Relaxed structures from a DFT study of interstitial Fe at the 30° Shockley partial in Si (Fd-3m)

They can include metastable forms and reference structures, such as a clean host or a free molecule. Learned potentials proposed many of the starting structures, and made any amorphous part.

The defect in the dipole's cell (FeSi576, net moment 2 μB), relaxed in r2SCAN:
577
Lattice="20.5541 -18.8822 0.9265 19.5229 18.8822 -0.7957 0 0 15.3992" pbc="T T T"
Si 11.99 9.026 -0.327
Si 27.568 9.824 -0.262
Si 16.501 5.888 -0.155
Si 25.384 6.67 -0.175
Si 25.363 9.019 -0.183
Si 14.233 9.803 -0.212
Si 14.258 12.169 -0.197
Si 16.552 3.532 -0.088
Si 23.229 3.53 -0.074
Si 23.174 5.882 -0.126
Si 18.727 6.668 -0.125
Si 18.707 9.025 -0.14
Si 20.931 9.807 -0.134
Si 20.939 12.164 -0.104
Si 16.5 12.95 -0.118
Si 23.159 12.949 -0.13
Si 16.563 15.31 -0.062
Si 23.194 15.305 -0.063
Si 21.021 2.741 -0.049
Si 18.805 16.109 -0.019
Si 12.38 -0.41 0.14
Si 18.916 -0.397 0.079
Si 14.552 0.39 0.066
Si 21.121 0.387 0.058
Si 25.75 -2.748 0.24
Si 12.422 -2.777 0.267
Si 10.288 -6.034 0.438
Si 10.284 -3.726 0.438
Si 30.235 -3.473 0.37
Si 30.301 -5.857 0.483
Si 8.048 -6.726 0.558
Si 5.878 -2.774 0.674
Si 32.48 -2.791 0.713
Si 5.953 -0.393 0.853
Si 3.788 0.408 0.946
Si 39.545 -0.406 1.076
Si 37.352 0.402 1.132
Si 4.064 2.763 1.166
Si 6.332 3.528 1.245
Si 6.375 5.892 1.318
Si 32.88 -0.521 1.378
Si 33.105 3.627 1.421
Si 33.132 5.963 1.483
Si 8.624 6.644 1.515
Si 28.702 6.717 1.611
Si 28.689 9.055 1.634
Si 10.869 9.833 1.569
Si 9.187 -0.624 1.719
Si 10.95 2.694 1.679
Si 30.917 2.846 1.66
Si 13.137 5.88 1.676
Si 26.507 5.895 1.738
Si 15.357 9.031 1.731
Si 24.353 2.744 1.85
Si 13.174 3.517 1.759
Si 26.552 3.542 1.787
Si 19.844 5.881 1.809
Si 15.368 6.669 1.755
Si 22.061 6.664 1.8
Si 22.039 9.017 1.787
Si 17.59 9.811 1.781
Si 24.255 9.799 1.751
Si 24.254 12.148 1.777
Si 17.608 12.171 1.811
Si 19.837 12.955 1.83
Si 28.859 -0.375 1.938
Si 24.482 0.39 1.935
Si 17.681 2.744 1.86
Si 19.899 3.527 1.865
Si 19.885 15.313 1.904
Si 22.112 16.108 1.886
Si 15.598 -0.399 2.04
Si 22.276 -0.4 1.973
Si 11.247 0.368 2.037
Si 17.803 0.392 2.001
Si 17.971 -16.112 2.098
Si 20.195 -15.315 2.084
Si 20.176 -3.534 2.109
Si 15.725 -2.752 2.127
Si 22.393 -2.752 2.112
Si 20.242 -12.958 2.154
Si 15.825 -12.152 2.209
Si 22.471 -12.176 2.169
Si 15.822 -9.804 2.233
Si 22.486 -9.817 2.196
Si 18.038 -9.022 2.194
Si 24.718 -9.04 2.241
Si 18.015 -6.67 2.179
Si 24.706 -6.678 2.217
Si 13.57 -5.904 2.244
Si 20.232 -5.888 2.167
Si 13.527 -3.551 2.193
Si 26.891 -3.527 2.207
Si 26.936 -5.891 2.291
Si 9.17 -2.883 2.33
Si 29.112 -2.708 2.267
Si 30.948 0.58 2.273
Si 29.195 -9.857 2.396
Si 11.387 -9.063 2.352
Si 11.375 -6.725 2.374
Si 31.438 -6.669 2.447
Si 6.943 -5.957 2.502
Si 6.962 -3.618 2.549
Si 33.59 -3.612 2.588
Si 33.698 -5.943 2.657
Si 7.258 0.365 2.7
Si 36.083 -2.759 2.807
Si 2.717 -0.405 2.864
Si 0.526 0.401 2.92
Si 36.344 -0.391 3.085
Si 34.179 0.579 3.201
Si 7.478 2.706 3.152
Fe 34.192 -1.592 3.325
Si 34.208 2.906 3.332
Si 32.027 6.721 3.432
Si 9.749 3.433 3.535
Si 29.797 3.71 3.541
Si 9.753 5.825 3.474
Si 29.789 6.02 3.544
Si 11.992 9.032 3.525
Si 11.989 6.65 3.573
Si 14.232 9.815 3.645
Si 27.583 9.809 3.587
Si 14.319 2.737 3.725
Si 27.658 2.766 3.712
Si 16.495 5.885 3.696
Si 23.184 5.882 3.722
Si 18.722 6.666 3.725
Si 25.395 6.673 3.671
Si 18.707 9.024 3.708
Si 25.369 9.023 3.665
Si 20.931 9.808 3.715
Si 14.26 12.185 3.678
Si 20.945 12.166 3.743
Si 16.501 12.961 3.74
Si 23.168 12.951 3.718
Si 27.712 0.399 3.832
Si 21.029 2.742 3.798
Si 16.545 3.527 3.764
Si 23.238 3.528 3.773
Si 16.565 15.322 3.825
Si 23.216 15.309 3.782
Si 18.958 -0.395 3.916
Si 25.535 -0.398 3.906
Si 14.439 0.387 3.947
Si 21.163 0.389 3.895
Si 18.801 16.112 3.851
Si 21.277 -16.113 4.003
Si 23.519 -15.32 4.025
Si 19.055 -2.748 4.024
Si 12.227 -0.428 4.047
Si 16.922 -15.286 4.056
Si 23.576 -12.961 4.097
Si 16.929 -12.934 4.119
Si 19.148 -12.159 4.09
Si 19.149 -9.805 4.116
Si 21.372 -9.027 4.118
Si 21.351 -6.672 4.101
Si 16.902 -5.89 4.105
Si 23.576 -5.895 4.127
Si 16.848 -3.537 4.051
Si 23.522 -3.539 4.059
Si 12.414 -2.774 4.123
Si 25.741 -2.746 4.096
Si 25.818 -12.187 4.16
Si 12.508 -9.83 4.249
Si 25.842 -9.82 4.18
Si 14.713 -9.026 4.168
Si 14.692 -6.677 4.158
Si 28.09 -6.66 4.242
Si 28.082 -9.04 4.293
Si 10.244 -5.914 4.295
Si 30.329 -5.842 4.336
Si 10.224 -3.553 4.302
Si 30.325 -3.454 4.256
Si 8.046 -6.726 4.41
Si 5.919 -2.792 4.516
Si 6.133 -0.43 4.639
Si 32.579 -2.713 4.671
Si 3.926 0.392 4.749
Si 30.954 0.615 4.716
Si 39.508 -0.402 4.975
Si 4.085 2.756 5.006
Si 32.992 -0.394 5.104
Si 37.326 0.423 5.056
Si 6.347 3.52 5.078
Si 6.386 5.889 5.159
Si 33.121 3.643 5.3
Si 33.139 5.975 5.343
Si 30.93 2.865 5.378
Si 8.632 6.647 5.36
Si 10.875 9.845 5.422
Si 10.923 2.681 5.544
Si 13.128 5.87 5.529
Si 28.7 6.717 5.509
Si 28.689 9.055 5.507
Si 13.159 3.502 5.613
Si 26.546 3.545 5.637
Si 26.502 5.897 5.594
Si 15.362 6.661 5.605
Si 22.063 6.664 5.645
Si 15.356 9.025 5.58
Si 22.038 9.016 5.635
Si 17.59 9.806 5.63
Si 24.254 9.797 5.6
Si 24.25 12.145 5.631
Si 28.998 -0.355 5.688
Si 17.686 2.745 5.705
Si 24.348 2.745 5.707
Si 19.902 3.528 5.711
Si 19.846 5.882 5.655
Si 17.613 12.166 5.659
Si 19.844 12.954 5.678
Si 22.131 16.108 5.731
Si 15.633 -0.399 5.844
Si 17.829 0.393 5.821
Si 24.45 0.391 5.827
Si 19.905 15.312 5.751
Si 20.194 -15.307 5.945
Si 22.252 -0.4 5.851
Si 17.968 -16.095 5.98
Si 20.242 -12.951 6.01
Si 22.471 -12.168 6.023
Si 22.489 -9.809 6.047
Si 18.04 -9.02 6.047
Si 18.014 -6.668 6.034
Si 20.231 -5.888 6.02
Si 13.533 -3.555 6.041
Si 20.173 -3.534 5.962
Si 15.729 -2.753 5.968
Si 22.389 -2.753 5.965
Si 11.09 0.349 5.987
Si 15.831 -12.145 6.06
Si 15.824 -9.798 6.085
Si 24.722 -9.031 6.093
Si 24.715 -6.668 6.066
Si 13.575 -5.907 6.087
Si 26.949 -5.877 6.138
Si 26.914 -3.509 6.054
Si 29.15 -2.689 6.115
Si 29.202 -9.851 6.245
Si 11.388 -9.066 6.179
Si 11.378 -6.73 6.175
Si 31.446 -6.653 6.305
Si 9.143 -2.874 6.308
Si 6.937 -5.96 6.357
Si 6.943 -3.622 6.428
Si 33.69 -5.889 6.513
Si 33.729 -3.517 6.584
Si 35.993 -2.754 6.671
Si 2.788 -0.405 6.666
Si 0.599 0.401 6.736
Si 7.092 0.394 6.654
Si 36.164 -0.393 6.948
Si 9.143 -0.621 6.963
Si 7.449 2.724 7.022
Si 33.96 0.43 7.091
Si 34.168 2.792 7.19
Si 9.746 5.831 7.328
Si 32.027 6.728 7.289
Si 9.733 3.442 7.391
Si 29.854 3.543 7.387
Si 29.832 5.905 7.392
Si 11.985 6.65 7.424
Si 11.993 9.03 7.373
Si 27.569 9.823 7.437
Si 16.502 5.887 7.544
Si 25.385 6.67 7.523
Si 25.364 9.019 7.516
Si 14.232 9.812 7.49
Si 14.257 12.181 7.511
Si 27.855 0.418 7.628
Si 14.332 2.736 7.571
Si 21.02 2.741 7.649
Si 27.663 2.764 7.556
Si 16.552 3.532 7.611
Si 23.229 3.53 7.624
Si 23.174 5.882 7.573
Si 18.727 6.668 7.574
Si 18.708 9.024 7.559
Si 20.932 9.806 7.565
Si 20.941 12.163 7.596
Si 23.16 12.948 7.571
Si 16.5 12.957 7.581
Si 23.198 15.305 7.64
Si 25.64 -0.395 7.727
Si 16.557 15.318 7.654
Si 18.802 16.108 7.685
Si 21.295 -16.112 7.848
Si 12.381 -0.411 7.839
Si 18.916 -0.396 7.777
Si 14.553 0.39 7.765
Si 21.12 0.388 7.755
Si 16.867 -15.302 7.917
Si 23.534 -15.321 7.867
Si 23.584 -12.962 7.942
Si 19.135 -12.167 7.943
Si 16.838 -3.535 7.903
Si 23.528 -3.534 7.907
Si 19.045 -2.749 7.874
Si 25.754 -2.745 7.942
Si 16.912 -12.947 7.975
Si 25.826 -12.192 8.005
Si 19.147 -9.811 7.968
Si 25.846 -9.822 8.027
Si 14.707 -9.029 8.021
Si 21.371 -9.029 7.969
Si 14.682 -6.679 8.011
Si 21.354 -6.672 7.95
Si 16.892 -5.888 7.958
Si 23.58 -5.891 7.975
Si 12.422 -2.778 7.966
Si 12.492 -9.81 8.104
Si 28.084 -9.039 8.142
Si 28.088 -6.658 8.093
Si 10.289 -6.035 8.139
Si 10.285 -3.727 8.138
Si 30.329 -3.441 8.123
Si 30.323 -5.833 8.191
Si 8.049 -6.728 8.257
Si 5.881 -2.774 8.376
Si 32.6 -2.713 8.513
Si 5.957 -0.393 8.554
Si 3.794 0.409 8.649
Si 39.556 -0.406 8.776
Si 37.365 0.399 8.836
Si 4.067 2.764 8.867
Si 6.335 3.53 8.944
Si 32.829 -0.38 9.014
Si 6.378 5.895 9.018
Si 33.117 3.612 9.152
Si 33.135 5.951 9.192
Si 8.627 6.648 9.214
Si 28.702 6.717 9.313
Si 28.689 9.055 9.335
Si 10.875 9.841 9.27
Si 9.188 -0.624 9.418
Si 10.951 2.694 9.378
Si 30.91 2.871 9.359
Si 13.137 5.879 9.374
Si 26.506 5.896 9.437
Si 15.358 9.028 9.427
Si 24.351 2.745 9.549
Si 13.175 3.516 9.458
Si 26.549 3.544 9.486
Si 19.845 5.881 9.508
Si 15.369 6.666 9.452
Si 22.062 6.663 9.499
Si 22.039 9.016 9.487
Si 17.59 9.811 9.48
Si 24.255 9.798 9.451
Si 24.255 12.147 9.477
Si 17.606 12.171 9.509
Si 19.836 12.954 9.529
Si 28.833 -0.376 9.639
Si 24.478 0.391 9.632
Si 17.682 2.744 9.559
Si 19.899 3.526 9.564
Si 19.885 15.311 9.604
Si 22.112 16.106 9.587
Si 15.598 -0.399 9.739
Si 22.272 -0.399 9.671
Si 11.248 0.368 9.736
Si 17.804 0.392 9.7
Si 17.968 -16.113 9.808
Si 20.193 -15.317 9.786
Si 20.172 -3.534 9.807
Si 15.724 -2.752 9.827
Si 22.386 -2.752 9.807
Si 20.241 -12.96 9.856
Si 15.822 -12.151 9.915
Si 22.471 -12.177 9.869
Si 15.821 -9.803 9.936
Si 22.486 -9.818 9.896
Si 18.037 -9.023 9.895
Si 24.718 -9.04 9.94
Si 18.014 -6.671 9.879
Si 24.706 -6.678 9.916
Si 13.57 -5.903 9.945
Si 20.231 -5.888 9.867
Si 13.526 -3.55 9.893
Si 26.897 -3.527 9.905
Si 26.937 -5.89 9.99
Si 9.172 -2.884 10.03
Si 29.123 -2.706 9.979
Si 30.894 0.612 9.975
Si 29.2 -9.852 10.096
Si 11.387 -9.062 10.057
Si 11.375 -6.724 10.076
Si 31.449 -6.659 10.15
Si 6.944 -5.958 10.202
Si 6.965 -3.619 10.249
Si 33.698 -5.904 10.353
Si 33.741 -3.538 10.417
Si 7.26 0.365 10.401
Si 36.011 -2.773 10.515
Si 2.719 -0.407 10.565
Si 0.528 0.398 10.621
Si 36.291 -0.42 10.752
Si 34.125 0.376 10.868
Si 7.479 2.706 10.852
Si 34.201 2.759 11.025
Si 32.029 6.714 11.137
Si 9.749 3.433 11.235
Si 29.794 3.714 11.249
Si 9.753 5.823 11.173
Si 29.789 6.023 11.249
Si 11.992 9.027 11.223
Si 11.988 6.647 11.272
Si 14.232 9.807 11.34
Si 27.583 9.808 11.288
Si 14.319 2.737 11.425
Si 27.653 2.769 11.412
Si 16.496 5.883 11.394
Si 23.184 5.882 11.422
Si 18.722 6.665 11.424
Si 25.395 6.673 11.372
Si 18.707 9.023 11.407
Si 25.369 9.023 11.366
Si 20.931 9.807 11.414
Si 14.253 12.173 11.362
Si 20.945 12.165 11.442
Si 16.493 12.953 11.438
Si 23.168 12.95 11.417
Si 27.692 0.403 11.532
Si 21.029 2.742 11.498
Si 16.545 3.526 11.463
Si 23.237 3.528 11.473
Si 16.541 15.314 11.518
Si 23.218 15.308 11.48
Si 18.784 16.106 11.543
Si 18.958 -0.394 11.616
Si 25.521 -0.398 11.605
Si 14.44 0.387 11.647
Si 21.163 0.39 11.595
Si 21.276 -16.116 11.704
Si 23.519 -15.322 11.725
Si 19.054 -2.748 11.723
Si 12.227 -0.428 11.747
Si 16.883 -15.315 11.757
Si 16.917 -12.958 11.819
Si 23.575 -12.963 11.797
Si 19.137 -12.172 11.79
Si 19.143 -9.815 11.816
Si 21.367 -9.034 11.817
Si 21.346 -6.677 11.8
Si 16.902 -5.89 11.806
Si 23.57 -5.899 11.824
Si 16.847 -3.538 11.751
Si 23.51 -3.543 11.752
Si 12.415 -2.773 11.824
Si 25.724 -2.748 11.784
Si 25.817 -12.189 11.86
Si 25.841 -9.822 11.879
Si 14.712 -9.025 11.869
Si 14.692 -6.677 11.858
Si 28.087 -6.663 11.941
Si 12.509 -9.835 11.952
Si 28.081 -9.042 11.992
Si 10.244 -5.912 11.996
Si 30.324 -5.844 12.034
Si 10.225 -3.552 12.002
Si 30.333 -3.456 11.964
Si 8.046 -6.727 12.11
Si 5.92 -2.793 12.214
Si 32.619 -2.734 12.329
Si 6.133 -0.431 12.339
Si 3.925 0.39 12.45
Si 30.936 0.602 12.429
Si 39.494 -0.408 12.666
Si 37.301 0.393 12.736
Si 4.084 2.754 12.705
Si 32.983 -0.413 12.769
Si 6.347 3.518 12.777
Si 6.384 5.886 12.858
Si 33.136 3.599 12.974
Si 33.142 5.941 13.037
Si 30.932 2.857 13.08
Si 8.63 6.643 13.059
Si 10.871 9.835 13.119
Si 10.923 2.68 13.243
Si 13.127 5.868 13.228
Si 28.7 6.718 13.213
Si 28.689 9.055 13.209
Si 13.159 3.501 13.313
Si 26.545 3.546 13.339
Si 26.502 5.898 13.295
Si 15.362 6.658 13.303
Si 22.063 6.664 13.345
Si 15.357 9.02 13.276
Si 22.038 9.016 13.335
Si 17.59 9.803 13.329
Si 24.253 9.797 13.3
Si 24.25 12.145 13.331
Si 28.975 -0.358 13.384
Si 17.686 2.746 13.405
Si 24.348 2.745 13.409
Si 19.902 3.528 13.412
Si 19.846 5.882 13.355
Si 17.611 12.163 13.356
Si 19.841 12.952 13.376
Si 19.899 15.31 13.443
Si 22.126 16.107 13.424
Si 15.633 -0.399 13.544
Si 17.829 0.394 13.521
Si 24.448 0.391 13.531
Si 20.181 -15.319 13.643
Si 22.25 -0.401 13.552
Si 17.954 -16.119 13.666
Si 20.234 -12.962 13.708
Si 22.464 -12.175 13.722
Si 22.483 -9.816 13.746
Si 18.037 -9.024 13.746
Si 18.012 -6.672 13.733
Si 20.229 -5.89 13.72
Si 13.533 -3.554 13.742
Si 20.172 -3.536 13.661
Si 26.881 -3.52 13.736
Si 15.73 -2.753 13.669
Si 22.387 -2.754 13.664
Si 11.089 0.349 13.687
Si 15.825 -12.154 13.756
Si 15.822 -9.805 13.783
Si 24.716 -9.038 13.791
Si 24.706 -6.675 13.764
Si 13.575 -5.906 13.787
Si 26.938 -5.886 13.834
Si 29.1 -2.697 13.784
Si 29.198 -9.858 13.944
Si 11.387 -9.064 13.877
Si 11.378 -6.728 13.874
Si 31.437 -6.666 14
Si 9.143 -2.873 14.008
Si 6.936 -5.96 14.057
Si 6.943 -3.622 14.127
Si 33.685 -5.916 14.201
Si 33.716 -3.554 14.252
Si 35.976 -2.767 14.374
Si 2.778 -0.406 14.362
Si 0.585 0.397 14.431
Si 7.091 0.393 14.354
Si 36.15 -0.405 14.645
Si 9.142 -0.621 14.663
Si 7.448 2.723 14.722
Si 33.937 0.374 14.814
Si 34.158 2.749 14.885
Si 9.745 5.829 15.028
Si 32.029 6.723 14.975
Si 9.732 3.441 15.091
Si 29.859 3.536 15.089
Si 29.835 5.9 15.093
Si 11.984 6.647 15.123
Si 27.858 0.417 15.335
Si 14.332 2.737 15.271
Si 27.665 2.763 15.256
Si 25.642 -0.396 15.429
Si 21.291 -16.116 15.544
Si 16.855 -15.321 15.608
Si 23.53 -15.325 15.565
Si 23.58 -12.967 15.64
Si 19.129 -12.175 15.641
Si 21.352 -6.675 15.65
Si 16.839 -3.535 15.603
Si 23.525 -3.536 15.606
Si 19.047 -2.749 15.575
Si 16.906 -12.962 15.668
Si 25.821 -12.198 15.704
Si 19.143 -9.817 15.666
Si 25.838 -9.831 15.726
Si 14.707 -9.03 15.718
Si 21.368 -9.033 15.668
Si 14.682 -6.68 15.71
Si 16.892 -5.889 15.657
Si 23.578 -5.894 15.675
Si 12.493 -9.814 15.797
Si 28.074 -9.052 15.84
Si 28.072 -6.676 15.791
